Relaxed structures from a DFT study of the reaction Cl* + H* → HCl(g) (recombinative desorption) at the two atoms of one dimer (Ge-Cl and Sn-H) on otherwise clean Ge(001)-2×1

They can include metastable forms and reference structures, such as a clean host or a free molecule. Learned potentials proposed many of the starting structures, and made any amorphous part.

A slab (ClGe111H33Sn), relaxed in r2SCAN+rVV10 with the first 64 atoms held:
146
Lattice="16.001 0 0 0 16.001 0 0 0 25" pbc="T T F"
H 2 0.829 6
H 6 0.829 6
H 10.001 0.829 6
H 14.001 0.829 6
H 2 3.171 6
H 6 3.171 6
H 10.001 3.171 6
H 14.001 3.171 6
H 2 4.829 6
H 6 4.829 6
H 10.001 4.829 6
H 14.001 4.829 6
H 2 7.171 6
H 6 7.171 6
H 10.001 7.171 6
H 14.001 7.171 6
H 2 8.83 6
H 6 8.83 6
H 10.001 8.83 6
H 14.001 8.83 6
H 2 11.172 6
H 6 11.172 6
H 10.001 11.172 6
H 14.001 11.172 6
H 2 12.83 6
H 6 12.83 6
H 10.001 12.83 6
H 14.001 12.83 6
H 2 15.172 6
H 6 15.172 6
H 10.001 15.172 6
H 14.001 15.172 6
Ge 2 2 7
Ge 6 2 7
Ge 10.001 2 7
Ge 14.001 2 7
Ge 2 6 7
Ge 6 6 7
Ge 10.001 6 7
Ge 14.001 6 7
Ge 2 10.001 7
Ge 6 10.001 7
Ge 10.001 10.001 7
Ge 14.001 10.001 7
Ge 2 14.001 7
Ge 6 14.001 7
Ge 10.001 14.001 7
Ge 14.001 14.001 7
Ge 0 2 8.414
Ge 4 2 8.414
Ge 8.001 2 8.414
Ge 12.001 2 8.414
Ge 0 6 8.414
Ge 4 6 8.414
Ge 8.001 6 8.414
Ge 12.001 6 8.414
Ge 0 10.001 8.414
Ge 4 10.001 8.414
Ge 8.001 10.001 8.414
Ge 12.001 10.001 8.414
Ge 0 14.001 8.414
Ge 4 14.001 8.414
Ge 8.001 14.001 8.414
Ge 12.001 14.001 8.414
Ge 4.012 0 9.826
Ge 7.936 0 9.824
Ge 12.01 0 9.828
Ge 15.938 0 9.822
Ge 4.055 3.998 9.818
Ge 7.987 3.999 9.821
Ge 12.057 4 9.826
Ge 15.986 3.999 9.821
Ge 4.013 8 9.825
Ge 7.959 8.001 9.829
Ge 12.024 8 9.824
Ge 15.935 8.001 9.829
Ge 4.055 12.003 9.818
Ge 7.987 12.003 9.822
Ge 12.057 12.001 9.826
Ge 15.986 12.003 9.821
Ge 1.967 0.001 11.144
Ge 2.028 4.001 11.144
Ge 1.969 8 11.147
Ge 2.028 12.002 11.144
Ge 9.962 0 11.152
Ge 10.023 4.013 11.151
Ge 9.992 8.001 11.16
Ge 10.023 11.99 11.152
Ge 5.971 -0.001 11.33
Ge 13.973 0 11.327
Ge 6.023 3.987 11.313
Ge 14.032 3.999 11.323
Ge 5.982 8 11.318
Ge 13.97 8 11.347
Ge 6.023 12.012 11.313
Ge 14.032 12.002 11.323
Ge 1.999 2.002 12.532
Ge 10.002 2.008 12.534
Ge 2.002 5.999 12.536
Ge 10.051 6.001 12.543
Ge 2.003 10.003 12.533
Ge 10.05 10.001 12.543
Ge 1.999 14.002 12.534
Ge 10.002 13.996 12.538
Ge 5.996 2 12.792
Ge 14.005 1.999 12.786
Ge 5.975 5.988 12.761
Ge 13.999 5.981 12.795
Ge 5.974 10.011 12.762
Ge 13.999 10.019 12.797
Ge 5.996 13.999 12.79
Ge 14.005 14.002 12.785
Ge 0.088 1.87 14.129
Ge 8.084 1.855 14.131
Ge 3.909 2.129 14.128
Ge 11.918 2.11 14.124
Ge 11.92 5.82 14.13
Ge 3.912 5.866 14.134
Ge 8.077 5.998 14.061
Ge 0.087 6.124 14.125
Ge 0.089 9.873 14.124
Ge 8.076 10 14.061
Ge 3.909 10.133 14.132
Ge 11.918 10.181 14.13
Ge 3.911 13.87 14.13
Ge 11.92 13.891 14.127
Ge 0.087 14.128 14.13
Ge 8.083 14.143 14.132
Ge 3.012 -0.002 14.915
Ge 11.008 -0.001 14.901
Ge 9.046 3.937 14.945
Ge 0.992 3.999 14.916
Ge 3.018 7.998 14.918
Ge 0.99 11.999 14.917
Ge 9.046 12.061 14.945
Ge 8.731 7.999 15.33
Sn 11.413 8.001 15.499
Ge 0.622 -0.001 15.742
Ge 8.623 -0.001 15.745
Ge 3.383 3.995 15.749
Ge 0.623 7.999 15.737
Ge 3.382 12.003 15.749
Ge 11.434 3.962 15.75
Ge 11.433 12.038 15.751
Cl 7.662 7.999 17.246
H 11.858 8.003 17.16

A slab (ClGe111H33Sn), relaxed in r2SCAN+rVV10 with the first 64 atoms held:
146
Lattice="16.001 0 0 0 16.001 0 0 0 25" pbc="T T F"
H 2 0.829 6
H 6 0.829 6
H 10.001 0.829 6
H 14.001 0.829 6
H 2 3.171 6
H 6 3.171 6
H 10.001 3.171 6
H 14.001 3.171 6
H 2 4.829 6
H 6 4.829 6
H 10.001 4.829 6
H 14.001 4.829 6
H 2 7.171 6
H 6 7.171 6
H 10.001 7.171 6
H 14.001 7.171 6
H 2 8.83 6
H 6 8.83 6
H 10.001 8.83 6
H 14.001 8.83 6
H 2 11.172 6
H 6 11.172 6
H 10.001 11.172 6
H 14.001 11.172 6
H 2 12.83 6
H 6 12.83 6
H 10.001 12.83 6
H 14.001 12.83 6
H 2 15.172 6
H 6 15.172 6
H 10.001 15.172 6
H 14.001 15.172 6
Ge 2 2 7
Ge 6 2 7
Ge 10.001 2 7
Ge 14.001 2 7
Ge 2 6 7
Ge 6 6 7
Ge 10.001 6 7
Ge 14.001 6 7
Ge 2 10.001 7
Ge 6 10.001 7
Ge 10.001 10.001 7
Ge 14.001 10.001 7
Ge 2 14.001 7
Ge 6 14.001 7
Ge 10.001 14.001 7
Ge 14.001 14.001 7
Ge 0 2 8.414
Ge 4 2 8.414
Ge 8.001 2 8.414
Ge 12.001 2 8.414
Ge 0 6 8.414
Ge 4 6 8.414
Ge 8.001 6 8.414
Ge 12.001 6 8.414
Ge 0 10.001 8.414
Ge 4 10.001 8.414
Ge 8.001 10.001 8.414
Ge 12.001 10.001 8.414
Ge 0 14.001 8.414
Ge 4 14.001 8.414
Ge 8.001 14.001 8.414
Ge 12.001 14.001 8.414
Ge 4.064 0 9.823
Ge 7.991 0 9.829
Ge 12.067 0.001 9.824
Ge 15.99 0 9.825
Ge 4.012 4 9.82
Ge 7.941 3.999 9.827
Ge 12.01 3.999 9.823
Ge 15.945 3.997 9.818
Ge 4.063 8.001 9.826
Ge 7.981 8 9.825
Ge 12.049 8 9.825
Ge 15.986 8.002 9.83
Ge 4.014 12.002 9.821
Ge 7.943 12.001 9.827
Ge 12.012 12.003 9.822
Ge 15.945 12.004 9.819
Ge 2.034 0.002 11.146
Ge 1.97 4.003 11.144
Ge 2.033 8.002 11.146
Ge 1.969 12.002 11.143
Ge 9.973 4.01 11.155
Ge 10.02 7.999 11.15
Ge 9.975 11.979 11.151
Ge 10.04 15.997 11.154
Ge 6.03 0.001 11.331
Ge 14.033 0.001 11.33
Ge 5.966 3.999 11.323
Ge 13.976 3.988 11.312
Ge 6.027 8 11.335
Ge 14.017 8.003 11.326
Ge 5.968 12.004 11.323
Ge 13.976 12.015 11.313
Ge 2 2.004 12.531
Ge 9.994 2.003 12.544
Ge 2.002 6.001 12.536
Ge 9.964 6.008 12.537
Ge 2 10.004 12.536
Ge 9.964 9.988 12.54
Ge 2 14.001 12.534
Ge 9.994 13.985 12.535
Ge 5.991 2.002 12.788
Ge 14.004 2 12.79
Ge 5.998 5.988 12.788
Ge 14.025 5.983 12.763
Ge 6 10.014 12.785
Ge 14.023 10.02 12.764
Ge 5.996 14 12.787
Ge 14.004 14.004 12.793
Ge 11.92 1.835 14.136
Ge 3.908 1.873 14.13
Ge 0.089 2.128 14.126
Ge 8.072 2.131 14.139
Ge 0.09 5.866 14.129
Ge 8.084 5.871 14.111
Ge 11.928 5.957 14.064
Ge 3.916 6.131 14.13
Ge 3.919 9.871 14.124
Ge 11.926 10.047 14.069
Ge 0.087 10.132 14.13
Ge 8.083 10.129 14.112
Ge 0.088 13.868 14.133
Ge 8.08 13.876 14.125
Ge 3.912 14.131 14.128
Ge 11.918 14.171 14.132
Ge 8.979 0.005 14.916
Ge 10.95 3.908 14.922
Ge 3.012 4.005 14.919
Ge 0.99 8 14.907
Ge 3.017 11.998 14.913
Ge 10.949 12.099 14.921
Ge 0.989 15.997 14.915
Ge 8.522 8 15.267
Sn 11.188 8 15.545
Ge 3.377 0 15.744
Ge 0.618 3.996 15.744
Ge 3.379 8.003 15.743
Ge 8.568 11.999 15.747
Ge 11.367 0.002 15.752
Ge 8.57 4.011 15.754
Ge 0.624 11.998 15.75
H 11.855 7.997 17.128
Cl 7.56 7.996 17.241
